Relaxed structures from a DFT study of Sb on Al's site in Al7BN8 (Cm)

They can include metastable forms and reference structures, such as a clean host or a free molecule. Learned potentials proposed many of the starting structures, and made any amorphous part.

A periodic cell (Al104B15N120Sb, charge +1, atomic moments summing to 0.7 μB), relaxed in r2SCAN:
240
Lattice="9.7746 -9.1373 5.2844 -9.7746 -9.1373 -5.2844 4.8652 -9.1373 -10.5552" pbc="T T T"
Al 0.052 -22.859 -13.141
Al 0.063 -19.8 -13.127
N -1.857 -19.693 -13.062
Al -4.878 -16.752 -13.094
Al 0.138 -16.775 -13.083
Al 0.063 -13.691 -13.136
N -1.786 -16.99 -12.833
N 0.809 -21.331 -12.293
N 0.67 -18.306 -12.252
N -4.23 -15.242 -12.284
N 0.814 -15.219 -12.282
B -2.431 -18.338 -12.189
Al -2.39 -15.208 -12.232
N 2.971 -21.329 -10.68
N 2.968 -15.229 -10.678
N -1.922 -12.182 -10.68
N -1.92 -18.319 -10.625
Al -4.899 -15.23 -10.558
Al -0.022 -12.184 -10.561
N 3.099 -24.368 -10.543
Al 0.116 -21.328 -10.535
Al -0.014 -18.294 -10.54
N 3.131 -18.28 -10.529
N -1.762 -15.226 -10.514
Al 0.115 -15.226 -10.523
N 3.124 -12.178 -10.537
Al 2.482 -13.67 -9.651
N 5.391 -25.914 -9.643
Al 2.472 -22.875 -9.645
N 5.497 -22.83 -9.646
N 0.609 -19.787 -9.63
Al 2.488 -19.772 -9.645
N 5.488 -19.828 -9.638
N 0.599 -16.784 -9.642
Al 2.482 -16.789 -9.649
N -4.283 -16.73 -9.643
Al -2.402 -16.728 -9.636
N 5.485 -16.726 -9.64
N -4.284 -13.731 -9.644
Al -2.403 -13.733 -9.636
N 0.602 -13.676 -9.639
N 5.486 -13.729 -9.639
N 0.591 -10.685 -9.642
Al 2.466 -10.697 -9.647
N 5.485 -10.625 -9.635
Al 4.952 -22.861 -7.862
Al 0.067 -19.817 -7.856
Al 4.947 -19.79 -7.861
Al 9.827 -19.809 -7.857
Al 4.945 -16.766 -7.864
Al 0.064 -16.743 -7.862
Al 9.823 -16.742 -7.861
Al -4.82 -13.692 -7.864
Al 0.063 -13.715 -7.862
Al 4.944 -13.698 -7.861
Al -4.817 -10.672 -7.872
Al 4.942 -10.678 -7.853
Al 0.056 -10.648 -7.865
N 3.035 -22.975 -7.804
N 7.921 -22.707 -7.791
N 7.911 -19.922 -7.801
N 3.032 -19.678 -7.803
N 3.028 -16.881 -7.808
N -1.854 -16.627 -7.799
N 7.908 -16.628 -7.804
N -1.855 -13.829 -7.798
N 7.911 -13.837 -7.803
N 3.027 -13.578 -7.81
N -6.735 -10.774 -7.803
N 3.027 -10.78 -7.809
N -1.86 -10.532 -7.804
N 3.01 -7.495 -7.802
N 0.657 -21.326 -6.992
Al 2.497 -21.323 -6.984
N 5.7 -21.326 -7.019
B 7.33 -21.31 -6.992
N 10.42 -21.317 -6.99
N 0.815 -18.278 -7.021
B 2.445 -18.278 -7.007
N 5.535 -18.277 -7.002
Al 7.374 -18.274 -6.986
N 10.575 -18.274 -7.016
N -4.072 -15.227 -7.022
B -2.441 -15.23 -7.001
N 0.65 -15.229 -7.005
Al 2.491 -15.23 -6.999
N 5.698 -15.233 -7.025
B 7.327 -15.234 -7.003
N 10.41 -15.233 -6.996
B -7.323 -12.179 -7.005
N -4.235 -12.179 -7
Al -2.394 -12.182 -6.986
N 0.812 -12.18 -7.024
B 2.442 -12.179 -7.011
N 5.534 -12.188 -6.998
Al 7.374 -12.204 -6.97
N -4.073 -9.13 -7.031
B -2.438 -9.135 -7.012
N 0.639 -9.14 -6.992
Al 2.476 -9.146 -6.98
N 5.697 -9.147 -7
N 2.973 -18.277 -5.41
N 12.723 -18.276 -5.398
N -1.914 -15.228 -5.405
N 7.856 -15.236 -5.404
N -6.789 -12.172 -5.404
N 2.971 -12.172 -5.423
N -1.929 -9.134 -5.4
N 2.974 -6.091 -5.404
N 3.131 -21.323 -5.257
Al 5.007 -21.321 -5.261
Al 0.123 -18.275 -5.265
Al 4.872 -18.276 -5.288
N 8.009 -18.276 -5.26
Al 9.883 -18.276 -5.259
Al -0.016 -15.229 -5.291
N 3.13 -15.226 -5.277
Al 5.008 -15.229 -5.271
Al 9.752 -15.231 -5.279
Al -4.889 -12.185 -5.284
N -1.757 -12.181 -5.262
Al 0.119 -12.178 -5.269
Al 4.87 -12.188 -5.285
N -6.626 -9.143 -5.267
Al -4.701 -9.141 -5.268
Al -0.021 -9.134 -5.277
N 3.125 -9.136 -5.259
Al 0.119 -6.091 -5.257
N 8.014 -12.194 -5.248
Al 5.002 -9.147 -5.242
N 0.614 -19.82 -4.362
Al 2.494 -19.829 -4.376
N 5.49 -19.771 -4.364
Al 7.371 -19.763 -4.367
Al -2.395 -16.784 -4.375
N 5.494 -16.779 -4.374
Al 7.374 -16.786 -4.372
N 0.609 -16.725 -4.372
Al 2.489 -16.718 -4.397
N 10.364 -16.729 -4.356
Al 12.235 -16.722 -4.366
N -4.275 -13.679 -4.364
Al -2.394 -13.674 -4.375
N 0.604 -13.729 -4.379
Al 2.484 -13.725 -4.414
N 5.501 -13.682 -4.375
Al 7.379 -13.686 -4.367
N 10.372 -13.738 -4.353
N -4.276 -10.685 -4.357
Al -2.388 -10.699 -4.364
N 5.484 -10.699 -4.352
N 0.605 -10.632 -4.366
Al 2.487 -10.628 -4.373
N -4.306 -7.573 -4.353
Al -2.387 -7.576 -4.365
N 0.603 -7.638 -4.361
Al 2.487 -7.645 -4.369
N 0.608 -4.544 -4.359
Al 2.49 -4.535 -4.366
Al -7.282 -10.656 -4.346
Al 7.365 -10.724 -4.334
Sb -7.214 -7.485 -4.277
Al 0.065 -16.759 -2.599
Al 9.837 -16.765 -2.576
Al 4.96 -16.733 -2.602
N 3.039 -16.617 -2.555
N 3.038 -13.799 -2.592
Al 0.067 -13.685 -2.604
Al 4.961 -13.707 -2.606
Al 9.84 -13.694 -2.576
Al 0.078 -10.672 -2.585
Al 4.95 -10.648 -2.577
Al 0.07 -7.602 -2.582
Al 4.954 -7.625 -2.58
Al 0.076 -4.578 -2.579
N -1.848 -16.878 -2.528
N 7.922 -16.881 -2.524
N -1.847 -13.584 -2.529
N 7.926 -13.578 -2.521
N -1.838 -10.795 -2.526
N 7.923 -10.794 -2.505
N 3.035 -10.525 -2.529
N 3.036 -7.734 -2.526
N -1.855 -7.492 -2.521
N -1.841 -4.692 -2.519
N 3.037 -4.435 -2.52
N 0.82 -15.221 -1.764
B 2.465 -15.181 -1.828
N 5.567 -15.222 -1.753
N 0.659 -18.266 -1.72
Al 2.492 -18.262 -1.744
Al -2.395 -15.23 -1.72
Al 7.403 -15.227 -1.716
N 10.584 -15.229 -1.73
B 12.211 -15.226 -1.712
B -2.427 -12.192 -1.722
N 0.663 -12.186 -1.724
Al 2.502 -12.174 -1.721
N 5.707 -12.185 -1.738
B 7.34 -12.183 -1.713
Al -2.36 -9.156 -1.697
N 0.82 -9.135 -1.742
B 2.451 -9.132 -1.726
N 5.541 -9.137 -1.716
Al 7.382 -9.139 -1.7
B -2.421 -6.083 -1.712
N 0.658 -6.092 -1.719
Al 2.498 -6.088 -1.707
Al -2.381 -3.04 -1.707
N 0.824 -3.039 -1.738
N 3.054 -15.074 -0.343
N 7.868 -12.181 -0.116
N 2.981 -9.13 -0.129
Al 0.083 -15.191 -0.023
Al 4.954 -15.185 -0.038
N 8.01 -15.225 0.024
Al 0.005 -12.182 -0.007
N 3.145 -12.163 0.007
Al 5.022 -12.171 0.018
Al 9.768 -12.183 0.006
Al 0.141 -9.14 0.02
Al 4.88 -9.134 0
N 8.021 -9.138 0.024
Al 0.002 -6.091 -0.001
N 3.139 -6.088 0.017
Al 5.016 -6.09 0.021
Al 0.134 -3.046 0.019
N 5.513 -13.716 0.925
Al 7.396 -13.727 0.921
Al 2.511 -13.637 0.911
Al 2.503 -10.681 0.907
N 5.503 -10.628 0.921
Al 7.383 -10.625 0.915
Al 2.5 -7.579 0.907
N 5.5 -7.638 0.918
Al 2.5 -4.603 0.91
Al 9.847 -10.648 2.696
N 7.931 -10.531 2.759
B 7.335 -9.137 3.554
Al 9.737 -9.173 5.256

A periodic cell (Al41B6N48Sb, charge -3, atomic moments summing to 0.5 μB), relaxed in r2SCAN:
96
Lattice="9.7657 0 0.0055 4.8829 -9.1373 0.0027 -0.0177 0 -10.5579" pbc="T T T"
Al 9.919 -9.127 -10.519
N 8.001 -9.048 -10.475
N 7.975 -3.053 -10.515
Al 9.85 -3.025 -10.525
Al 12.367 -7.584 -9.702
Al 2.475 -4.562 -9.696
N 5.041 -7.671 -9.638
N 10.443 -7.597 -9.648
N 5.49 -4.559 -9.646
Al 7.396 -4.59 -9.63
N 10.371 -4.558 -9.644
N 5.449 -1.558 -9.611
Al 7.328 -1.585 -9.609
N 10.354 -1.478 -9.617
Al 2.468 -1.44 -9.582
Sb 7.439 -7.287 -9.453
Al 9.857 -7.625 -7.852
N 3.036 -4.683 -7.872
Al 4.954 -4.599 -7.859
Al 9.79 -4.575 -7.876
Al 4.868 -7.613 -7.809
N 12.732 -7.495 -7.803
N 7.908 -1.623 -7.782
Al 4.932 -1.521 -7.826
Al 9.822 -1.536 -7.832
N 7.89 -4.346 -7.747
N 3.022 -1.446 -7.74
N 8 -7.951 -7.474
B 12.201 -6.111 -7.052
N 5.529 -6.111 -6.971
Al 7.393 -6.106 -7.021
N 10.557 -6.079 -7.036
Al 2.49 -3.108 -6.953
N 10.412 -3.064 -6.994
N 5.682 -3.045 -7.004
B 7.34 -3.028 -6.979
N 0.796 -0.019 -6.98
N 5.549 -0.022 -6.973
Al 12.256 -9.118 -6.942
B 2.488 -0.081 -6.867
N 12.713 -6.092 -5.594
N 7.868 -3.007 -5.404
Al 9.769 -9.135 -5.25
N 8.019 -6.082 -5.271
Al 9.907 -6.09 -5.263
Al 9.774 -3.062 -5.266
N 2.98 -0.077 -5.292
N 12.888 -9.097 -5.209
Al 4.815 -6.094 -5.221
N 3.117 -3.097 -5.213
Al 4.987 -3.045 -5.249
Al 0.11 -0.011 -5.23
N 5.512 -7.611 -4.363
Al 7.38 -7.588 -4.376
N 10.398 -7.632 -4.364
N 5.508 -4.571 -4.377
Al 7.372 -4.574 -4.416
N 10.407 -4.551 -4.364
Al 12.323 -7.507 -4.275
Al 2.563 -4.683 -4.279
Al 2.478 -1.609 -4.299
N 10.361 -1.565 -4.33
N 5.485 -1.506 -4.338
Al 7.368 -1.471 -4.344
Al 9.874 -7.6 -2.587
Al 4.85 -7.547 -2.604
N 7.947 -7.467 -2.561
Al 4.853 -4.619 -2.612
N 7.943 -4.638 -2.625
Al 9.871 -4.556 -2.591
Al 4.923 -1.554 -2.56
Al 9.804 -1.486 -2.56
N 3.013 -1.562 -2.465
N 7.898 -1.466 -2.513
N 12.736 -7.958 -2.411
N 2.981 -4.191 -2.418
Al 12.354 -6.069 -1.921
N 10.489 -6.079 -1.776
B 7.413 -6.021 -1.841
N 5.518 -9.09 -1.719
Al 7.358 -9.047 -1.688
N 5.746 -6.08 -1.734
N 5.518 -3.082 -1.72
Al 7.362 -3.088 -1.707
B 2.443 -2.95 -1.676
N 10.547 -2.99 -1.704
B 7.311 -0.084 -1.696
N 5.652 -0.039 -1.728
N 8.03 -5.9 -0.445
N 12.851 -6.029 -0.08
N 2.977 -2.951 -0.064
N 7.793 -0.1 -0.119
Al 4.947 -6.076 -0.019
Al 9.872 -6.074 -0.038
Al 4.871 -3.052 0.002
Al 9.673 -0.043 -0.03

A periodic cell (Al41B6N48Sb, charge +2), relaxed in HSE06:
96
Lattice="9.7657 0 0.0055 4.8829 -9.1373 0.0027 -0.0177 0 -10.5579" pbc="T T T"
N 12.87 -6.102 -10.533
N 8.017 -3.036 -10.537
Al 9.894 -3.042 -10.539
N 5.426 -7.635 -9.636
Sb 7.407 -7.633 -9.625
N 10.327 -7.59 -9.635
Al 12.235 -7.585 -9.639
Al 2.493 -4.604 -9.635
N 5.493 -4.554 -9.635
N 10.382 -4.578 -9.623
Al 7.364 -4.471 -9.609
Al 2.476 -1.566 -9.631
N 5.485 -1.564 -9.629
Al 7.367 -1.563 -9.628
N 10.373 -1.484 -9.633
Al 4.898 -7.607 -7.797
Al 9.93 -7.61 -7.818
N 12.775 -7.496 -7.8
N 3.038 -4.705 -7.795
Al 4.95 -4.579 -7.85
Al 9.842 -4.548 -7.845
N 7.923 -4.432 -7.79
N 7.914 -1.661 -7.792
Al 4.956 -1.517 -7.847
Al 9.828 -1.543 -7.848
N 3.025 -1.386 -7.793
N 7.967 -7.719 -7.722
N 5.544 -6.099 -6.997
N 10.602 -6.072 -7
B 12.219 -6.071 -6.976
Al 2.497 -3.061 -6.972
N 5.71 -3.049 -7.015
B 7.332 -3.032 -6.982
N 10.428 -3.041 -6.988
N 0.827 -0.003 -7.018
N 5.543 -0.008 -6.988
Al 7.38 -0.021 -6.97
Al 7.373 -6.027 -6.933
B 2.43 -0.087 -6.938
N 12.742 -6.094 -5.406
N 7.857 -3.047 -5.404
N 2.97 -0.017 -5.417
Al 4.873 -6.092 -5.27
N 3.142 -3.054 -5.259
Al 5.018 -3.051 -5.258
Al 9.758 -3.046 -5.274
Al 4.88 -0.011 -5.273
N 8.021 -0.003 -5.255
N 8.025 -6.092 -5.241
Al 9.904 -6.086 -5.242
Al 0.126 -0.008 -5.247
Al 12.257 -7.652 -4.371
N 5.498 -7.592 -4.36
Al 7.373 -7.587 -4.378
N 10.372 -7.645 -4.36
N 5.5 -4.599 -4.36
Al 7.378 -4.595 -4.365
Al 2.496 -4.538 -4.369
N 10.379 -4.538 -4.353
Al 2.493 -1.579 -4.37
N 10.382 -1.552 -4.352
N 5.498 -1.503 -4.361
Al 7.379 -1.492 -4.366
Al 4.951 -7.634 -2.59
Al 9.847 -7.603 -2.586
Al 4.956 -4.55 -2.591
Al 9.848 -4.58 -2.582
Al 4.966 -1.548 -2.591
Al 9.841 -1.521 -2.581
N 12.804 -7.756 -2.518
N 7.915 -7.483 -2.512
N 7.917 -4.72 -2.512
N 3.041 -4.441 -2.518
N 3.045 -1.668 -2.524
N 7.924 -1.391 -2.515
B 7.324 -6.081 -1.821
Al 2.492 -0.03 -1.773
N 5.717 -0.004 -1.759
B 7.34 -0.004 -1.752
N 5.719 -6.097 -1.741
N 10.435 -6.094 -1.724
Al 12.272 -6.098 -1.718
B 2.458 -3.066 -1.732
N 5.551 -3.051 -1.714
Al 7.387 -3.044 -1.703
N 10.599 -3.049 -1.733
N 0.664 -0.001 -1.709
N 7.916 -6.026 -0.133
N 2.991 -3.061 -0.127
N 7.834 0.001 -0.114
Al 9.849 -6.055 -0.006
Al 4.973 -6.047 -0.013
Al 4.889 -3.053 -0.006
N 3.178 -0.076 -0.02
Al 5.117 -0.029 -0.001
Al 9.712 -0.045 -0.024

A periodic cell (Al41B6N48Sb, charge +1, net moment 1 μB), relaxed in HSE06:
96
Lattice="9.7657 0 0.0055 4.8829 -9.1373 0.0027 -0.0177 0 -10.5579" pbc="T T T"
N 8.007 -9.13 -10.526
N 12.861 -6.092 -10.536
N 8.011 -3.029 -10.54
Al 9.888 -3.038 -10.537
Al 5.054 -0.007 -10.545
N 5.406 -7.642 -9.643
N 10.327 -7.577 -9.626
Al 12.234 -7.581 -9.639
Al 2.487 -4.595 -9.635
N 5.493 -4.556 -9.644
N 10.374 -4.582 -9.631
Al 7.377 -4.509 -9.642
N 5.476 -1.552 -9.633
Al 7.361 -1.559 -9.637
Al 2.48 -1.52 -9.618
N 10.372 -1.486 -9.631
Sb 7.424 -7.483 -9.543
Al 4.96 -4.593 -7.857
Al 9.834 -4.562 -7.852
Al 4.9 -7.624 -7.81
Al 9.908 -7.642 -7.8
N 12.773 -7.504 -7.796
N 3.04 -4.718 -7.794
N 7.92 -4.428 -7.79
N 7.917 -1.665 -7.801
Al 4.954 -1.53 -7.846
Al 9.834 -1.549 -7.847
N 3.034 -1.42 -7.779
N 7.979 -7.87 -7.567
N 5.549 -6.115 -7.005
Al 7.389 -6.08 -6.964
N 10.599 -6.087 -7.003
B 12.218 -6.085 -6.982
Al 2.5 -3.071 -6.97
N 5.711 -3.06 -7.019
N 10.429 -3.056 -6.992
B 7.34 -3.043 -6.994
N 0.824 -0.018 -7.007
N 5.558 -0.035 -6.974
Al 7.388 -0.032 -6.968
B 2.463 -0.074 -6.914
N 12.747 -6.102 -5.407
N 7.86 -3.043 -5.417
N 2.971 -0.051 -5.356
Al 4.88 -6.101 -5.28
Al 5.015 -3.053 -5.261
Al 9.76 -3.053 -5.279
Al 4.876 -0.024 -5.264
N 8.025 -0.009 -5.251
N 8.02 -6.093 -5.25
Al 9.897 -6.094 -5.248
N 3.139 -3.059 -5.249
Al 0.133 -0.018 -5.248
N 10.378 -7.651 -4.366
Al 12.261 -7.657 -4.371
N 5.498 -7.598 -4.364
Al 7.377 -7.594 -4.377
N 5.494 -4.602 -4.371
Al 7.373 -4.591 -4.395
Al 2.5 -4.547 -4.369
N 10.388 -4.546 -4.364
N 5.501 -1.514 -4.35
Al 7.381 -1.496 -4.364
Al 2.49 -1.59 -4.339
N 10.375 -1.565 -4.344
Al 4.956 -7.627 -2.592
Al 9.843 -7.601 -2.593
N 7.92 -4.672 -2.574
Al 9.845 -4.571 -2.597
Al 4.959 -4.548 -2.596
Al 4.963 -1.542 -2.579
Al 9.838 -1.515 -2.574
N 12.805 -7.752 -2.518
N 7.922 -7.481 -2.539
N 3.044 -4.43 -2.517
N 3.041 -1.657 -2.494
N 7.921 -1.381 -2.512
N 5.707 -6.086 -1.757
B 7.351 -6.046 -1.822
N 5.545 -9.133 -1.71
Al 7.378 -9.132 -1.734
N 10.59 -9.134 -1.743
N 10.445 -6.087 -1.746
Al 12.276 -6.09 -1.723
B 2.459 -3.049 -1.719
N 5.55 -3.048 -1.713
Al 7.388 -3.039 -1.711
N 10.598 -3.046 -1.73
B 7.337 0 -1.739
N 7.923 -5.955 -0.334
N 12.72 -9.132 -0.117
N 2.988 -3.042 -0.117
Al 4.97 -6.056 -0.019
Al 9.828 -6.051 -0.034
Al 4.887 -3.049 -0.003
Al 9.725 -0.035 -0.019

A periodic cell (Al41B6N48Sb), relaxed in HSE06:
96
Lattice="9.7657 0 0.0055 4.8829 -9.1373 0.0027 -0.0177 0 -10.5579" pbc="T T T"
Al 4.877 -3.051 -10.55
N 7.995 -9.073 -10.486
Al 9.913 -9.131 -10.524
N 12.867 -6.087 -10.53
N 8.007 -3.039 -10.531
Al 9.883 -3.039 -10.523
N 5.414 -7.637 -9.634
N 10.344 -7.577 -9.618
Al 12.241 -7.579 -9.63
Al 2.484 -4.594 -9.627
N 5.499 -4.559 -9.642
Al 7.399 -4.562 -9.633
N 10.37 -4.587 -9.627
Al 7.364 -1.562 -9.633
Al 2.489 -1.486 -9.6
N 5.476 -1.547 -9.629
N 10.376 -1.487 -9.622
Sb 7.446 -7.371 -9.47
Al 4.973 -4.601 -7.856
Al 9.87 -7.66 -7.794
Al 4.916 -7.637 -7.807
N 12.782 -7.503 -7.784
N 3.044 -4.73 -7.786
Al 9.819 -4.571 -7.847
N 7.912 -4.367 -7.754
N 7.923 -1.646 -7.8
Al 9.837 -1.554 -7.838
N 3.043 -1.458 -7.762
Al 4.956 -1.536 -7.839
N 7.971 -7.969 -7.508
N 5.558 -6.122 -7.004
Al 7.411 -6.105 -7.021
N 10.595 -6.1 -7
B 12.22 -6.097 -6.983
Al 2.502 -3.088 -6.959
N 5.707 -3.06 -7.011
N 10.431 -3.067 -6.985
B 7.354 -3.043 -6.992
N 0.817 -0.038 -6.985
N 5.565 -0.043 -6.962
Al 7.392 -0.028 -6.961
B 2.487 -0.092 -6.875
N 12.753 -6.108 -5.4
N 7.862 -3.025 -5.411
Al 4.89 -6.106 -5.284
N 8.016 -6.096 -5.272
Al 5.011 -3.051 -5.258
Al 9.76 -3.059 -5.273
N 2.972 -0.085 -5.303
Al 4.873 -0.03 -5.254
Al 9.89 -6.1 -5.249
N 3.135 -3.066 -5.233
Al 0.132 -0.029 -5.236
N 8.024 -0.011 -5.238
N 10.383 -7.654 -4.363
Al 12.263 -7.657 -4.362
N 5.499 -7.604 -4.365
Al 7.381 -7.599 -4.39
Al 2.504 -4.557 -4.36
N 5.492 -4.602 -4.377
Al 7.372 -4.587 -4.426
N 10.394 -4.554 -4.364
Al 2.486 -1.605 -4.303
N 10.37 -1.576 -4.325
N 5.502 -1.518 -4.334
Al 7.381 -1.496 -4.349
Al 4.961 -7.623 -2.591
Al 9.843 -7.597 -2.591
N 7.928 -7.481 -2.568
N 7.924 -4.639 -2.624
Al 9.844 -4.568 -2.597
Al 4.961 -4.545 -2.599
Al 4.962 -1.539 -2.562
Al 9.837 -1.511 -2.555
N 12.808 -7.748 -2.512
N 3.046 -4.426 -2.509
N 3.041 -1.65 -2.459
N 7.92 -1.376 -2.496
B 7.372 -6.023 -1.85
N 5.697 -6.079 -1.774
N 5.55 -9.126 -1.703
Al 7.386 -9.099 -1.7
N 10.587 -9.13 -1.728
N 10.451 -6.084 -1.746
Al 12.28 -6.086 -1.713
B 2.462 -3.033 -1.696
N 5.552 -3.049 -1.707
Al 7.392 -3.046 -1.706
N 10.597 -3.045 -1.717
B 7.341 0.001 -1.721
N 7.917 -5.948 -0.435
N 12.731 -9.132 -0.113
N 2.99 -3.031 -0.101
Al 4.983 -6.062 -0.02
Al 9.795 -6.057 -0.036
Al 9.744 -0.022 -0.002

A periodic cell (Al41B6N48Sb, charge -1, net moment 1 μB), relaxed in HSE06:
96
Lattice="9.7657 0 0.0055 4.8829 -9.1373 0.0027 -0.0177 0 -10.5579" pbc="T T T"
N 8.09 -9.105 -10.522
Al 10.007 -9.128 -10.531
Al 4.893 -6.104 -10.544
N 8.005 -3.053 -10.54
Al 9.88 -3.041 -10.532
N 5.501 -4.584 -9.652
Al 7.405 -4.579 -9.66
N 4.708 -7.691 -9.616
N 10.465 -7.589 -9.626
Al 12.458 -7.578 -9.64
Al 2.461 -4.56 -9.631
N 10.359 -4.569 -9.619
N 5.469 -1.58 -9.627
Al 7.341 -1.589 -9.647
Al 2.501 -1.464 -9.63
N 10.383 -1.483 -9.647
Sb 7.394 -7.413 -9.519
Al 4.964 -4.605 -7.868
Al 9.811 -4.559 -7.851
Al 9.846 -1.521 -7.863
Al 4.847 -7.618 -7.807
Al 9.93 -7.645 -7.831
N 3.043 -4.697 -7.797
N 7.902 -4.385 -7.769
N 7.928 -1.63 -7.819
Al 4.948 -1.535 -7.848
N 3.036 -1.425 -7.778
N 12.705 -7.454 -7.66
N 8.053 -7.908 -7.514
N 5.551 -6.12 -7
Al 7.408 -6.118 -7.011
N 10.575 -6.07 -6.988
B 12.19 -6.121 -6.953
Al 2.496 -3.066 -6.98
N 5.703 -3.065 -7.017
B 7.34 -3.059 -7.002
N 10.421 -3.042 -6.997
N 5.562 -0.055 -6.969
N 0.829 0 -7.003
Al 7.379 -0.019 -6.952
B 2.503 -0.041 -6.909
N 12.741 -6.087 -5.366
N 7.854 -3.035 -5.425
Al 4.877 -6.102 -5.281
N 8.003 -6.09 -5.26
Al 9.876 -6.094 -5.251
N 3.126 -3.052 -5.251
Al 5 -3.055 -5.266
Al 9.754 -3.048 -5.287
N 2.968 -0.059 -5.321
Al 0.134 -0.013 -5.25
Al 4.867 -0.021 -5.272
N 8.025 -0.016 -5.233
N 10.378 -7.651 -4.376
Al 12.263 -7.654 -4.359
N 5.494 -7.597 -4.356
Al 7.373 -7.591 -4.378
N 5.484 -4.6 -4.367
Al 7.362 -4.587 -4.415
Al 2.49 -4.537 -4.364
N 10.376 -4.54 -4.367
N 5.489 -1.52 -4.351
Al 7.369 -1.504 -4.368
Al 2.482 -1.587 -4.327
N 10.37 -1.565 -4.343
Al 4.96 -7.625 -2.574
Al 9.836 -7.606 -2.602
N 7.922 -7.485 -2.556
N 7.912 -4.651 -2.612
Al 4.96 -4.563 -2.58
Al 9.828 -4.575 -2.594
Al 4.942 -1.549 -2.578
Al 9.835 -1.515 -2.572
N 12.812 -7.746 -2.524
N 3.044 -4.41 -2.532
N 3.026 -1.652 -2.488
N 7.916 -1.411 -2.538
N 10.446 -6.093 -1.777
B 7.393 -6.036 -1.805
N 5.688 -0.009 -1.779
Al 7.393 -9.11 -1.691
N 5.711 -6.094 -1.728
Al 12.264 -6.076 -1.747
N 5.545 -3.052 -1.712
Al 7.386 -3.052 -1.712
B 2.459 -3.036 -1.712
N 10.59 -3.049 -1.73
B 7.308 -0.052 -1.733
N 0.666 -0.002 -1.701
N 8.021 -5.929 -0.408
N 7.755 -0.098 -0.211
N 2.984 -3.013 -0.12
Al 9.871 -6.085 -0.02
N 12.806 -5.989 -0.029
Al 4.883 -3.07 0.003
Al 9.644 -0.059 -0.029

A periodic cell (Al41B6N48Sb, charge -2), relaxed in HSE06:
96
Lattice="9.7657 0 0.0055 4.8829 -9.1373 0.0027 -0.0177 0 -10.5579" pbc="T T T"
Al 4.871 -3.082 -10.55
N 8.116 -9.075 -10.511
Al 10.027 -9.131 -10.532
Al 4.94 -6.146 -10.521
Al 9.815 -6.106 -10.542
N 8.012 -3.063 -10.539
Al 9.887 -3.046 -10.529
Al 7.345 -1.595 -9.652
N 4.639 -7.724 -9.6
N 10.535 -7.613 -9.635
Al 12.477 -7.579 -9.638
Al 2.469 -4.565 -9.632
N 5.516 -4.59 -9.65
Al 7.432 -4.602 -9.643
N 10.367 -4.57 -9.621
N 5.473 -1.59 -9.626
N 10.393 -1.488 -9.646
Al 2.512 -1.436 -9.626
Sb 7.458 -7.324 -9.5
Al 9.868 -7.626 -7.869
Al 4.973 -4.602 -7.869
Al 9.788 -4.574 -7.86
Al 9.84 -1.526 -7.864
Al 4.869 -7.625 -7.813
N 3.049 -4.696 -7.794
N 7.924 -1.604 -7.821
Al 4.943 -1.527 -7.848
N 3.032 -1.443 -7.773
N 7.887 -4.323 -7.745
N 12.72 -7.438 -7.632
N 8.007 -7.963 -7.484
Al 7.43 -6.116 -7.059
Al 12.25 -9.13 -6.953
N 5.563 -6.117 -7.004
N 10.572 -6.074 -6.99
B 12.19 -6.129 -6.952
Al 2.489 -3.075 -6.98
N 5.692 -3.051 -7.011
N 10.414 -3.052 -6.999
B 7.339 -3.037 -6.999
N 0.815 -0.021 -6.987
N 5.549 -0.035 -6.98
B 2.484 -0.062 -6.893
N 12.742 -6.082 -5.353
N 7.851 -3.019 -5.422
Al 4.878 -6.102 -5.29
N 8.001 -6.087 -5.281
Al 9.873 -6.095 -5.258
Al 4.988 -3.051 -5.267
Al 9.75 -3.051 -5.287
N 2.964 -0.074 -5.3
Al 4.86 -0.015 -5.28
N 3.114 -3.053 -5.244
Al 0.12 -0.019 -5.247
N 8.011 -0.014 -5.229
N 5.49 -7.6 -4.362
Al 7.371 -7.593 -4.396
N 10.376 -7.648 -4.376
Al 12.26 -7.649 -4.355
N 5.479 -4.597 -4.373
Al 7.358 -4.582 -4.441
Al 2.486 -4.539 -4.355
N 10.373 -4.544 -4.363
N 5.481 -1.517 -4.352
Al 7.361 -1.503 -4.367
Al 2.477 -1.59 -4.312
N 10.365 -1.569 -4.338
Al 4.959 -7.626 -2.576
Al 9.837 -7.604 -2.599
N 7.922 -7.485 -2.58
Al 4.957 -4.567 -2.581
N 7.909 -4.637 -2.648
Al 9.824 -4.585 -2.586
Al 4.939 -1.551 -2.574
Al 9.835 -1.518 -2.566
N 12.813 -7.746 -2.526
N 3.042 -4.406 -2.528
N 3.025 -1.649 -2.475
N 7.916 -1.42 -2.546
N 10.447 -6.098 -1.759
B 7.385 -6.027 -1.839
N 5.691 -0.015 -1.787
Al 7.4 -9.09 -1.671
N 5.706 -6.097 -1.744
Al 12.267 -6.077 -1.731
N 5.546 -3.056 -1.713
Al 7.389 -3.061 -1.712
N 10.591 -3.051 -1.729
B 2.462 -3.031 -1.702
B 7.311 -0.067 -1.734
N 0.671 -0.002 -1.701
N 8.009 -5.902 -0.482
N 7.762 -0.127 -0.236
N 2.989 -3.003 -0.116
N 12.838 -5.979 -0.03
Al 9.649 -0.064 -0.025
